Relaxed structures from a DFT study of an O vacancy near the interface of amorphous Al2O3 on amorphous SiO2

They can include metastable forms and reference structures, such as a clean host or a free molecule. Learned potentials proposed many of the starting structures, and made any amorphous part.

A periodic cell (Al52O147Si35, charge +1, net moment 1 μB), relaxed in HSE06:
234
Lattice="11 0 0 0 11 0 0 0 24.3453" pbc="T T T"
O 0.884 2.005 0.24
Si 7.019 7.202 0.256
O 3.937 9.212 0.273
Si 8.892 5.131 0.383
O 3.263 6.213 0.384
Al 6.03 4.58 0.571
Al 6.364 0.467 0.747
O 1.997 10.617 0.654
Al 10.514 2.894 0.845
Al 0.346 0.409 0.897
Al 9.827 7.776 1.082
O 8.018 8.216 1.104
O 7.726 4.26 1.175
O 9.654 1.452 1.33
O 6.093 6.3 1.282
Al 3.561 10.582 1.453
O 4.809 0.858 1.615
O 9.543 6.059 1.576
O 1.856 8.155 1.56
O 2.816 3.189 1.701
Al 2.459 6.52 1.858
O 5.532 3.768 2.023
O 7.452 10.824 2.111
Al 4.342 2.533 2.222
O 10.933 3.542 2.421
O 10.506 8.514 2.479
Al 8.502 1.219 2.611
O 1.255 5.51 2.602
Al 7.415 9.08 2.642
O 0.442 10.914 2.643
Al 1.22 9.301 2.79
Al 10.413 5.21 2.884
Al 5.405 6.757 2.905
O 5.856 8.418 2.888
Al 1.634 3.674 2.982
Al 7.187 4.137 2.974
O 3.062 10.12 3.078
O 3.651 6.543 3.243
O 7.175 2.275 3.363
O 8.81 4.464 3.63
O 1.659 2.017 3.858
O 6.291 5.528 3.903
Al 0.283 0.961 4.045
O 4.416 2.301 4.003
O 8.407 8.517 3.983
O 9.489 1.243 4.071
Al 10.216 8.029 4.229
O 10.274 6.29 4.26
O 0.984 8.623 4.431
Al 5.949 1.671 4.484
O 2.528 4.187 4.46
Al 3.863 10.414 4.611
O 5.595 10.94 4.715
Al 3.008 5.817 4.79
Al 2.936 2.485 5.077
Al 9.145 5.215 5.246
Al 9.37 2.25 5.53
O 3.572 8.906 5.533
O 2.958 0.598 5.613
O 10.921 2.989 5.57
O 0.216 10.938 5.555
Al 6.183 5.937 5.711
Al 7.893 8.194 5.689
O 4.376 5.719 5.835
O 7.976 6.381 5.873
Al 1.884 8.407 5.9
O 8.386 3.632 5.996
O 1.993 6.673 6.118
O 6.093 7.747 6.095
O 9.826 8.318 6.114
O 7.985 9.982 6.106
O 6.538 1.737 6.204
Al 6.564 10.942 6.277
Al 9.706 10.348 6.485
Al 1.6 0.17 6.641
O 10.276 5.419 6.649
O 3.453 3.019 6.721
Al 4.715 8.561 6.828
O 9.288 1.137 6.871
O 6.073 4.559 6.947
Al 10.948 3.868 7.05
Al 7.132 3.202 7.107
Al 4.312 4.566 7.292
O 1.713 9.514 7.337
O 5.586 10.019 7.285
Al 9.809 6.848 7.595
O 1.49 4.251 7.718
O 1.242 1.454 7.761
Al 1.824 5.961 7.814
O 10.155 10.405 8.211
Al 2.468 2.834 8.302
O 3.511 5.851 8.344
Al 10.478 1.26 8.385
O 10.074 3.06 8.383
O 0.424 6.904 8.457
O 8.768 8.064 8.501
O 4 8.718 8.472
O 8.662 5.632 8.695
O 7.306 3.221 8.892
O 4.24 3.591 8.971
Al 2.445 9.367 9.011
Al 5.698 9.548 9.021
Al 8.933 9.654 9.239
O 7.319 10.359 9.287
Al 8.94 4.001 9.352
Al 7.743 6.956 9.406
O 6.225 7.882 9.62
O 5.054 0.064 9.726
Al 5.8 3.609 9.846
O 1.912 2.708 9.981
O 2.429 10.84 9.967
O 10.821 0.985 10.198
Al 3.692 5.312 10.15
O 1.752 5.425 10.21
Al 0.675 6.842 10.247
O 1.903 8.17 10.268
O 5.614 5.259 10.371
Al 6.66 0.596 10.53
Al 1.57 1.206 10.846
O 8.283 1.19 10.894
O 9.745 4.134 10.881
O 9.486 9.83 10.851
O 5.909 2.372 11.106
O 7.78 6.701 11.131
O 4.013 6.838 11.114
Al 4.016 10.805 11.129
Si 9.63 0.374 11.22
Al 5.865 6.93 11.232
O 10.303 7.22 11.168
Al 1.517 3.929 11.322
Si 2.927 7.943 11.599
O 3.328 4.13 11.694
O 3.687 9.28 11.846
O 5.791 10.895 11.951
O 3.055 0.93 12.097
O 0.92 2.325 12.216
O 7.576 3.949 12.213
Si 9.05 7.039 12.15
Si 9.156 4.254 12.388
Si 6.426 2.934 12.606
O 0.899 4.911 12.646
O 10.154 0.584 12.726
O 1.975 7.334 12.724
O 6.022 7.73 12.786
O 9.253 5.714 13.042
O 8.575 8.207 13.149
Si 10.759 1.965 13.335
O 5.312 3.85 13.333
Si 3.708 4.016 13.295
O 9.704 3.153 13.397
Si 6.085 0.22 13.514
O 6.851 1.663 13.506
Si 1.64 5.968 13.579
Si 3.229 1.087 13.734
Si 7.08 8.383 13.807
O 3.117 2.677 14.004
O 3.08 5.308 14.041
O 6.899 9.992 14.104
O 4.649 0.48 14.194
O 2.133 0.215 14.511
O 0.702 6.447 14.774
O 0.121 1.7 14.871
O 7.011 7.728 15.276
Si 1.05 0.635 15.647
Si 0.025 6.53 16.223
O 0.271 10.365 16.212
O 9.847 5.429 16.416
O 10.379 7.991 16.493
O 1.79 1.36 16.854
Si 6.889 7.846 16.878
O 1.207 6.284 17.281
O 5.432 7.325 17.328
Si 10.721 9.331 17.326
O 7.143 9.414 17.335
O 7.828 6.707 17.531
O 8.163 1.175 17.627
O 1.787 3.776 17.721
Si 8.86 5.491 17.708
O 8.191 3.996 17.894
O 3.265 8.393 18.026
O 9.481 9.981 18.114
Si 7.995 10.585 18.121
Si 1.891 2.247 18.175
Si 1.93 5.275 18.29
O 3.472 5.756 18.374
Si 4.271 7.176 18.404
O 0.751 8.965 18.502
Si 8.024 2.526 18.584
O 3.335 2.001 18.86
O 9.771 6.004 18.947
Si 2.231 9.021 19.087
O 0.786 1.752 19.282
O 6.565 2.295 19.283
O 2.576 10.551 19.37
O 7.317 10.781 19.596
O 1.159 5.266 19.721
O 9.101 2.492 19.817
O 4.797 7.353 19.948
Si 3.35 0.82 19.963
O 4.85 0.395 20.218
Si 6.348 0.955 20.187
Si 10.703 5.76 20.237
O 2.407 8.142 20.438
Si 0.847 1.424 20.888
O 9.807 4.748 21.105
O 2.446 1.327 21.239
Si 9.582 3.185 21.207
O 10.985 6.951 21.25
Si 3.768 7.653 21.172
O 0.145 0.09 21.464
O 0.027 2.59 21.637
O 6.56 1.312 21.732
O 3.562 6.37 22.12
O 4.326 8.933 22.053
O 9.828 9.018 22.077
O 8.461 2.964 22.352
Si 10.938 7.91 22.516
Si 10.095 10.519 22.57
O 8.763 0.4 22.651
Si 7.714 1.605 22.791
O 1.413 8.474 22.893
O 2.504 4.151 23.298
Si 3.579 5.344 23.387
Si 5.097 9.151 23.435
O 5.069 4.689 23.544
O 6.063 7.867 23.553
O 7.928 6.094 23.839
O 5.99 10.397 23.821
O 10.41 7.292 23.912
O 10.6 10.353 24.102
O 9.99 4.166 24.173
O 7.11 1.79 24.289
Al 2.486 2.727 24.263
Al 2.139 8.953 24.332

A periodic cell (Al52O147Si35), relaxed in HSE06:
234
Lattice="11 0 0 0 11 0 0 0 24.3453" pbc="T T T"
Al 2.412 8.476 0.009
Al 2.761 2.673 0.069
O 3.007 6.32 0.217
O 1.109 1.941 0.344
Al 6.153 3.921 0.319
Si 7.12 7.299 0.258
Si 8.966 5.141 0.377
O 4.213 8.794 0.367
O 2.362 10.309 0.588
Al 0.881 0.243 0.775
Al 10.597 2.817 0.78
O 7.76 4.26 1.087
O 9.426 1.63 1.163
O 6.12 6.499 1.206
Al 9.84 7.749 1.214
O 8.1 8.268 1.23
O 9.63 6.002 1.629
Al 3.832 10.101 1.593
O 4.998 0.423 1.689
O 1.892 8.005 1.658
O 2.835 3.378 1.763
Al 2.466 6.365 1.897
O 5.562 3.867 1.985
O 0.01 3.526 2.355
O 0.668 10.887 2.534
Al 8.545 1.244 2.558
O 10.55 8.521 2.572
O 7.475 10.833 2.681
Al 5.518 6.757 2.829
Al 7.431 9.079 2.781
Al 4.188 3.393 2.861
Al 7.215 4.093 2.921
Al 1.276 9.187 2.85
Al 10.392 5.106 2.971
O 1.367 5.453 2.96
O 5.84 8.447 3.017
O 7.173 2.253 3.144
Al 1.613 3.59 3.075
O 3.766 6.415 3.133
Al 5.932 0.901 3.213
O 3.095 9.867 3.167
O 8.824 4.374 3.646
O 4.544 2.006 3.854
O 6.329 5.497 3.877
Al 0.359 0.861 3.963
O 9.643 1.321 3.957
O 1.677 2.027 4.029
O 8.431 8.394 4.049
O 3.083 4.016 4.204
O 10.26 6.236 4.295
Al 10.22 7.97 4.299
O 1.002 8.536 4.49
O 5.584 10.798 4.631
Al 3.054 5.758 4.691
Al 3.918 10.209 4.673
Al 3.206 2.206 5.076
Al 9.175 5.155 5.301
Al 9.395 2.362 5.374
O 10.83 3.356 5.394
O 0.268 10.859 5.467
O 3.026 0.439 5.634
O 3.579 8.732 5.603
Al 6.224 5.889 5.702
Al 7.895 8.178 5.745
O 4.389 5.694 5.793
O 8.004 6.347 5.89
Al 1.886 8.285 5.944
O 8.355 3.627 6.023
O 1.983 6.53 6.054
O 7.981 10.005 6.083
O 6.125 7.672 6.164
O 9.844 8.303 6.161
Al 6.508 10.997 6.19
Al 9.691 10.409 6.415
Al 1.603 0.09 6.61
O 6.556 1.624 6.623
O 9.507 1.219 6.699
O 3.467 2.977 6.676
O 10.285 5.474 6.722
Al 4.747 8.466 6.884
Al 10.935 3.91 7.025
O 6.077 4.56 6.978
Al 7.1 3.142 7.125
Al 4.323 4.55 7.249
O 5.597 9.958 7.225
O 1.696 9.45 7.346
Al 9.822 6.912 7.597
O 1.269 1.424 7.694
O 1.504 4.209 7.683
Al 1.816 5.918 7.785
O 10.104 10.466 8.158
Al 10.498 1.289 8.309
Al 2.486 2.801 8.258
O 3.508 5.856 8.305
O 10.096 3.079 8.361
O 0.471 6.943 8.437
O 8.757 8.103 8.497
O 4.002 8.72 8.51
O 8.702 5.683 8.726
O 7.338 3.292 8.931
O 4.228 3.604 8.951
Al 2.437 9.345 9.013
Al 5.693 9.591 8.975
Al 8.91 9.699 9.195
Al 8.955 4.035 9.326
O 7.299 10.377 9.298
Al 7.741 6.986 9.392
O 6.218 7.901 9.603
O 5.029 0.087 9.704
Al 5.811 3.634 9.81
O 1.917 2.694 9.945
O 2.41 10.826 9.961
Al 3.691 5.313 10.111
O 10.815 1.006 10.154
O 1.744 5.418 10.178
Al 0.676 6.844 10.221
O 1.889 8.176 10.296
O 5.594 5.273 10.362
Al 6.642 0.624 10.494
Al 1.556 1.203 10.812
O 9.498 9.846 10.803
O 8.269 1.199 10.895
O 9.76 4.133 10.869
O 5.897 2.393 11.083
O 7.771 6.717 11.12
O 3.993 6.839 11.104
Al 4.004 10.801 11.107
Si 9.627 0.39 11.175
Al 5.849 6.948 11.195
O 10.31 7.22 11.159
Al 1.511 3.928 11.285
Si 2.922 7.947 11.611
O 3.314 4.125 11.677
O 3.68 9.286 11.858
O 5.779 10.912 11.925
O 3.039 0.918 12.089
Si 9.047 7.042 12.127
O 0.919 2.331 12.187
O 7.576 3.96 12.209
Si 9.158 4.259 12.366
Si 6.419 2.945 12.577
O 0.901 4.918 12.618
O 10.161 0.587 12.685
O 1.99 7.343 12.759
O 6.01 7.747 12.757
O 9.252 5.719 13.025
O 8.573 8.21 13.133
Si 10.756 1.967 13.298
O 5.304 3.853 13.316
Si 3.699 4.008 13.271
O 9.707 3.159 13.381
Si 6.081 0.229 13.482
O 6.838 1.675 13.488
Si 1.637 5.96 13.569
Si 3.227 1.079 13.719
Si 7.072 8.394 13.77
O 3.115 2.668 13.99
O 3.07 5.289 14.038
O 6.9 10.002 14.075
O 4.648 0.474 14.181
O 2.143 0.216 14.532
O 0.11 1.69 14.837
O 0.69 6.411 14.776
O 6.988 7.731 15.24
Si 1.04 0.649 15.639
Si 0 6.538 16.212
O 0.266 10.386 16.233
O 9.815 5.452 16.438
O 10.365 8.01 16.456
O 1.747 1.408 16.848
Si 6.846 7.857 16.836
O 1.159 6.306 17.297
O 5.386 7.32 17.274
Si 10.696 9.335 17.319
O 7.103 9.432 17.278
O 7.785 6.735 17.52
O 8.184 1.198 17.634
Si 8.829 5.535 17.729
O 1.664 3.795 17.797
O 8.172 4.031 17.913
O 3.22 8.364 17.994
O 9.436 9.968 18.093
Si 7.958 10.595 18.08
Si 1.791 2.255 18.197
Si 1.849 5.301 18.331
O 3.411 5.734 18.358
Si 4.231 7.146 18.358
O 0.707 8.949 18.508
Si 7.985 2.553 18.58
O 3.217 2.003 18.915
O 9.715 6.082 18.973
Si 2.197 8.973 19.078
O 6.48 2.296 19.17
O 0.667 1.722 19.262
O 2.556 10.499 19.36
O 7.208 10.778 19.521
O 1.082 5.357 19.765
O 8.987 2.541 19.877
O 4.777 7.296 19.894
Si 3.243 0.795 19.991
Si 6.271 0.976 20.106
O 4.766 0.454 20.265
Si 10.622 5.853 20.294
O 2.387 8.065 20.407
Si 0.7 1.453 20.88
O 9.692 4.824 21.117
Si 3.74 7.521 21.132
O 2.282 1.234 21.248
Si 9.524 3.256 21.242
O 10.884 7.028 21.332
O 10.801 0.237 21.428
O 6.61 1.391 21.601
O 0.012 2.722 21.597
O 3.534 6.188 22.007
O 4.309 8.695 22.098
O 9.802 9.084 22.249
O 8.464 2.973 22.439
Si 10.956 7.983 22.626
Si 9.962 10.618 22.688
Si 7.588 1.674 22.815
O 1.482 8.449 22.92
O 8.547 0.391 22.955
O 2.604 4.027 23.349
Si 3.576 5.295 23.371
Si 5.147 9.168 23.379
O 5.368 10.732 23.434
O 6.478 8.267 23.503
O 5.095 4.772 23.63
O 8.103 6.221 23.862
O 6.539 2.173 24.046
O 10.524 7.383 24.053
O 10.738 10.557 24.081
O 10.092 4.185 24.171
Al 4.964 1.174 24.32

A periodic cell (Al52O147Si35), relaxed in HSE06:
234
Lattice="11 0 0 0 11 0 0 0 24.3453" pbc="T T T"
Al 2.36 8.484 0.043
Al 2.795 2.651 0.075
O 2.921 6.324 0.238
O 1.116 1.943 0.34
Si 7.141 7.404 0.257
Si 8.955 5.177 0.415
O 4.16 8.782 0.387
Al 6.048 4.759 0.589
O 2.294 10.303 0.606
Al 0.807 0.258 0.779
Al 10.621 2.84 0.771
O 9.528 1.589 1.186
O 7.716 4.368 1.164
O 6.105 6.512 1.188
Al 9.874 7.784 1.225
O 8.113 8.296 1.252
Al 3.798 10.164 1.554
O 5.005 0.432 1.697
O 9.637 6.042 1.653
O 1.834 8.005 1.688
O 2.824 3.405 1.771
Al 2.441 6.385 1.932
O 5.516 4.099 2.118
O 0.013 3.575 2.344
Al 8.545 1.283 2.536
O 10.529 8.575 2.593
O 0.648 10.918 2.551
O 7.488 10.867 2.695
Al 7.448 9.124 2.811
Al 4.167 3.405 2.87
Al 5.514 6.789 2.905
Al 1.276 9.232 2.861
Al 7.229 4.116 2.99
Al 10.396 5.136 3
O 1.371 5.476 3.025
O 5.865 8.464 2.97
O 7.155 2.292 3.115
Al 1.606 3.607 3.088
O 3.093 9.892 3.149
Al 5.932 0.915 3.199
O 3.765 6.449 3.153
O 8.844 4.386 3.687
O 4.545 2.022 3.849
O 6.408 5.6 3.933
Al 0.336 0.899 3.968
O 9.62 1.367 3.964
O 1.671 2.048 4.034
O 8.422 8.419 4.077
O 3.081 4.028 4.221
O 10.243 6.279 4.312
Al 10.22 8.014 4.318
O 1.005 8.567 4.497
O 5.587 10.813 4.625
Al 3.044 5.771 4.71
Al 3.912 10.24 4.657
Al 3.206 2.228 5.081
Al 9.181 5.197 5.336
Al 9.394 2.399 5.389
O 10.841 3.374 5.407
O 0.26 10.894 5.472
O 3.025 0.462 5.629
O 3.583 8.764 5.595
O 4.401 5.708 5.792
Al 6.242 5.936 5.752
Al 7.908 8.22 5.782
Al 1.892 8.31 5.949
O 8.359 3.668 6.045
O 8.031 6.395 5.976
O 1.992 6.556 6.072
O 7.981 10.045 6.098
Al 6.505 0.034 6.188
O 6.128 7.717 6.171
O 9.852 8.352 6.173
Al 9.693 10.445 6.427
Al 1.602 0.117 6.608
O 6.556 1.666 6.604
O 9.505 1.254 6.715
O 3.482 2.993 6.681
O 10.311 5.497 6.735
Al 4.746 8.514 6.884
Al 10.955 3.93 7.036
O 6.087 4.598 7.009
Al 7.103 3.171 7.142
O 5.598 10.001 7.231
Al 4.328 4.572 7.258
O 1.702 9.477 7.346
Al 9.816 6.93 7.606
O 1.275 1.449 7.695
O 1.525 4.231 7.685
Al 1.82 5.943 7.81
O 10.111 10.495 8.167
Al 10.506 1.317 8.32
Al 2.5 2.82 8.262
O 3.519 5.88 8.313
O 10.11 3.108 8.374
O 0.469 6.972 8.448
O 8.758 8.129 8.502
O 4.006 8.748 8.51
O 8.713 5.707 8.741
O 7.346 3.312 8.943
O 4.237 3.622 8.957
Al 2.439 9.369 9.015
Al 5.703 9.616 8.98
Al 8.92 9.724 9.204
Al 8.964 4.058 9.338
O 7.308 10.399 9.305
Al 7.747 7.011 9.402
O 6.222 7.924 9.608
O 5.04 0.112 9.709
Al 5.817 3.654 9.822
O 1.922 2.718 9.945
O 2.418 10.851 9.959
Al 3.698 5.337 10.118
O 10.824 1.03 10.161
O 1.748 5.444 10.17
Al 0.677 6.871 10.232
O 1.893 8.201 10.3
O 5.599 5.294 10.371
Al 6.652 0.645 10.504
Al 1.567 1.227 10.815
O 9.508 9.869 10.811
O 8.28 1.221 10.9
O 9.766 4.155 10.88
O 5.906 2.41 11.091
O 7.773 6.74 11.129
O 3.996 6.865 11.105
Al 4.014 10.823 11.107
Si 9.638 0.414 11.183
Al 5.851 6.97 11.201
O 10.31 7.245 11.17
Al 1.515 3.95 11.281
Si 2.926 7.972 11.615
O 3.319 4.149 11.675
O 3.682 9.313 11.863
O 5.791 10.925 11.931
O 3.057 0.954 12.075
Si 9.047 7.065 12.139
O 0.928 2.355 12.188
O 7.583 3.975 12.221
Si 9.164 4.28 12.377
Si 6.426 2.959 12.588
O 0.906 4.944 12.607
O 10.171 0.612 12.693
O 1.993 7.365 12.761
O 6.005 7.765 12.762
O 9.255 5.741 13.034
O 8.568 8.229 13.146
Si 10.768 1.992 13.304
O 5.307 3.866 13.32
Si 3.703 4.025 13.271
O 9.719 3.183 13.391
Si 6.083 0.242 13.491
O 6.845 1.687 13.496
Si 1.643 5.977 13.567
Si 3.229 1.099 13.708
Si 7.065 8.404 13.784
O 3.114 2.687 13.989
O 3.076 5.308 14.034
O 6.89 10.012 14.094
O 4.647 0.495 14.18
O 2.133 0.218 14.483
O 0.129 1.716 14.841
O 0.693 6.412 14.772
O 6.972 7.723 15.244
Si 1.046 0.639 15.61
Si 10.995 6.523 16.207
O 0.251 10.374 16.169
O 9.813 5.435 16.427
O 10.36 7.995 16.438
O 1.786 1.353 16.826
Si 6.843 7.834 16.845
O 1.148 6.281 17.295
O 5.393 7.281 17.296
Si 10.692 9.334 17.274
O 7.092 9.409 17.28
O 7.795 6.716 17.516
O 8.166 1.179 17.595
O 1.663 3.752 17.743
Si 8.833 5.51 17.725
O 8.181 4.007 17.906
O 3.209 8.314 17.971
O 9.437 9.964 18.049
Si 7.956 10.581 18.059
Si 1.82 2.219 18.165
Si 1.842 5.251 18.302
O 3.404 5.683 18.327
Si 4.214 7.099 18.352
O 0.714 8.974 18.457
Si 7.996 2.523 18.563
O 3.253 1.998 18.881
O 9.722 6.053 18.971
Si 2.199 8.976 19.034
O 0.707 1.674 19.232
O 6.5 2.278 19.172
O 2.603 10.494 19.291
O 7.244 10.761 19.514
O 1.081 5.281 19.739
O 9.02 2.473 19.84
Si 3.29 0.78 19.948
O 4.713 7.243 19.904
Si 6.308 0.955 20.111
O 4.803 0.42 20.227
Si 10.626 5.77 20.285
O 2.338 8.095 20.387
Si 0.752 1.412 20.851
O 9.678 4.744 21.088
Si 3.659 7.498 21.121
O 2.337 1.208 21.211
Si 9.544 3.168 21.222
O 10.887 0.179 21.412
O 10.916 6.908 21.358
O 6.636 1.353 21.605
O 0.056 2.678 21.556
O 3.368 6.171 21.981
O 4.281 8.621 22.107
O 9.852 9.018 22.172
O 8.541 2.848 22.44
Si 10.964 7.912 22.608
Si 10.009 10.547 22.636
Si 7.626 1.57 22.839
O 8.585 0.269 22.866
O 1.478 8.381 22.934
O 2.546 4.01 23.368
Si 3.449 5.318 23.359
Si 5.058 9.181 23.38
O 5.179 10.74 23.41
O 6.446 8.349 23.543
O 4.999 4.898 23.627
O 8.029 6.231 23.893
O 10.466 7.356 24.041
O 6.702 1.902 24.121
O 10.74 10.479 24.061
O 10.043 4.2 24.191
Al 5.074 1.232 24.321

A periodic cell (Al52O147Si35, charge -1, net moment 1 μB), relaxed in HSE06:
234
Lattice="11 0 0 0 11 0 0 0 24.3453" pbc="T T T"
Al 2.75 2.648 0.03
Al 2.418 8.498 0.01
O 3 6.33 0.175
Si 7.15 7.302 0.249
O 1.092 1.92 0.313
Al 6.15 3.92 0.299
Si 8.97 5.132 0.364
O 4.226 8.793 0.362
O 2.389 10.323 0.575
Al 0.893 0.225 0.786
Al 10.58 2.793 0.77
O 9.393 1.616 1.136
O 7.757 4.254 1.058
O 6.138 6.489 1.172
Al 9.865 7.737 1.247
O 8.125 8.264 1.231
O 9.63 5.988 1.612
Al 3.838 10.085 1.613
O 5 0.413 1.676
O 2.835 3.327 1.716
O 1.914 8.029 1.663
Al 2.458 6.37 1.856
O 5.556 3.862 1.953
O 10.988 3.479 2.348
O 0.674 10.873 2.538
Al 8.534 1.248 2.554
O 10.582 8.493 2.607
O 7.473 10.828 2.679
Al 4.186 3.358 2.815
O 1.335 5.42 2.823
Al 5.526 6.74 2.795
Al 7.443 9.073 2.79
Al 7.211 4.088 2.911
Al 1.291 9.169 2.92
Al 1.612 3.578 3.021
Al 10.401 5.091 2.952
O 5.851 8.43 2.982
O 7.155 2.25 3.121
O 3.775 6.388 3.066
Al 5.926 0.888 3.216
O 3.1 9.863 3.183
O 8.824 4.367 3.614
O 4.544 1.995 3.833
O 6.327 5.488 3.845
O 9.634 1.348 3.944
Al 0.348 0.875 3.952
O 1.67 2.037 4.003
O 3.093 4.002 4.13
O 8.444 8.405 4.056
O 10.261 6.223 4.271
Al 10.244 7.959 4.349
Al 3.099 5.726 4.634
O 1.006 8.565 4.576
O 5.573 10.784 4.627
Al 3.898 10.206 4.712
Al 3.202 2.228 5.056
Al 9.162 5.152 5.277
Al 9.403 2.376 5.383
O 10.832 3.369 5.416
O 0.239 10.915 5.466
O 3.019 0.479 5.618
O 3.578 8.733 5.628
Al 6.224 5.892 5.695
O 4.414 5.677 5.75
O 7.98 6.347 5.828
O 1.931 6.374 5.802
Al 7.886 8.18 5.752
O 8.316 3.622 5.977
Al 1.903 8.201 6.067
O 7.971 10.016 6.079
O 6.117 7.667 6.215
O 9.81 8.292 6.186
Al 6.49 10.993 6.194
Al 9.678 10.432 6.422
Al 1.59 0.163 6.598
O 6.517 1.625 6.615
O 9.467 1.24 6.71
O 3.441 3.019 6.652
O 10.223 5.484 6.706
Al 4.713 8.451 6.935
Al 10.97 3.972 7.036
O 6.079 4.564 6.981
Al 7.087 3.136 7.113
Al 4.323 4.564 7.232
O 5.586 9.956 7.231
O 1.69 9.599 7.369
Al 1.869 6.089 7.649
Al 9.794 6.9 7.628
O 1.24 1.512 7.673
O 1.52 4.326 7.711
O 10.077 10.498 8.165
Al 10.481 1.328 8.299
Al 2.459 2.879 8.253
O 3.549 5.87 8.282
O 10.091 3.121 8.352
O 0.377 6.842 8.499
O 8.741 8.113 8.519
O 4.028 8.771 8.585
O 8.632 5.688 8.713
O 7.323 3.274 8.928
O 4.22 3.613 8.951
Al 2.408 9.335 8.99
Al 5.679 9.622 8.989
Al 8.897 9.713 9.198
Al 8.93 4.052 9.312
O 7.29 10.4 9.308
Al 7.72 7.002 9.408
O 6.218 7.927 9.645
O 5.026 0.129 9.721
Al 5.798 3.635 9.813
O 1.92 2.71 9.951
O 2.394 10.815 9.987
Al 3.695 5.344 10.082
O 10.802 1.032 10.15
Al 0.683 6.806 10.233
O 1.801 5.422 10.27
O 1.877 8.166 10.305
O 5.601 5.279 10.368
Al 6.635 0.641 10.509
Al 1.552 1.209 10.793
O 9.493 9.858 10.805
O 8.263 1.211 10.92
O 9.706 4.154 10.869
O 5.898 2.409 11.109
O 7.784 6.723 11.137
O 4.004 6.849 11.11
Al 3.979 10.793 11.098
Si 9.624 0.402 11.173
Al 5.848 6.955 11.208
O 10.342 7.214 11.209
Al 1.566 3.926 11.318
Si 2.916 7.947 11.607
O 3.35 4.09 11.727
O 3.667 9.288 11.882
O 5.784 10.897 11.934
O 3.056 0.929 12.1
Si 9.061 7.039 12.143
O 0.933 2.323 12.191
O 7.558 3.975 12.272
Si 9.142 4.264 12.376
Si 6.413 2.94 12.609
O 10.168 0.586 12.685
O 0.917 4.884 12.666
O 2.015 7.328 12.78
O 6.015 7.735 12.781
O 9.255 5.717 13.05
O 8.585 8.209 13.152
Si 10.763 1.968 13.29
Si 3.705 3.986 13.318
O 9.711 3.156 13.376
O 5.308 3.823 13.392
Si 6.081 0.215 13.486
O 6.842 1.659 13.504
Si 1.656 5.949 13.585
Si 3.234 1.066 13.725
Si 7.083 8.388 13.779
O 3.11 2.648 14.04
O 3.079 5.274 14.084
O 6.9 9.992 14.098
O 4.652 0.458 14.199
O 2.145 0.197 14.534
O 0.114 1.69 14.835
O 0.707 6.415 14.793
O 7.009 7.721 15.253
Si 1.043 0.647 15.628
Si 0.005 6.539 16.217
O 0.263 10.39 16.236
O 9.817 5.457 16.45
O 10.366 8.01 16.466
O 1.751 1.402 16.845
Si 6.851 7.851 16.841
O 1.152 6.309 17.318
O 5.387 7.311 17.269
Si 10.698 9.338 17.319
O 7.102 9.427 17.287
O 7.785 6.735 17.545
O 8.188 1.196 17.634
Si 8.836 5.539 17.742
O 1.657 3.791 17.801
O 8.181 4.033 17.923
O 3.217 8.354 17.982
O 9.437 9.967 18.097
Si 7.96 10.592 18.079
Si 1.79 2.248 18.191
Si 1.845 5.295 18.339
O 3.409 5.727 18.361
Si 4.231 7.14 18.35
O 0.71 8.957 18.51
Si 7.992 2.551 18.581
O 3.217 2.006 18.913
O 9.722 6.086 18.988
Si 2.204 8.971 19.07
O 6.485 2.297 19.167
O 0.671 1.705 19.258
O 2.574 10.497 19.344
O 7.211 10.778 19.52
O 1.083 5.345 19.776
O 8.994 2.532 19.877
O 4.782 7.298 19.882
Si 3.249 0.794 19.984
Si 6.278 0.977 20.105
O 4.772 0.458 20.26
Si 10.627 5.846 20.31
O 2.396 8.068 20.401
Si 0.704 1.446 20.878
O 9.684 4.816 21.119
Si 3.748 7.516 21.126
O 2.287 1.224 21.241
Si 9.53 3.247 21.245
O 10.801 0.24 21.436
O 10.898 7.009 21.358
O 6.623 1.393 21.595
O 0.026 2.726 21.582
O 3.535 6.17 21.974
O 4.329 8.677 22.097
O 9.818 9.076 22.241
O 8.477 2.95 22.441
Si 10.974 7.985 22.641
Si 9.968 10.608 22.697
Si 7.591 1.658 22.822
O 1.5 8.46 22.91
O 8.545 0.369 22.95
O 2.601 4.018 23.322
Si 3.571 5.288 23.348
Si 5.162 9.162 23.38
O 5.383 10.726 23.411
O 6.503 8.274 23.498
O 5.09 4.763 23.602
O 8.129 6.226 23.84
O 6.535 2.164 24.035
O 10.553 7.406 24.076
O 10.745 10.542 24.085
O 10.095 4.172 24.158
Al 4.957 1.157 24.311
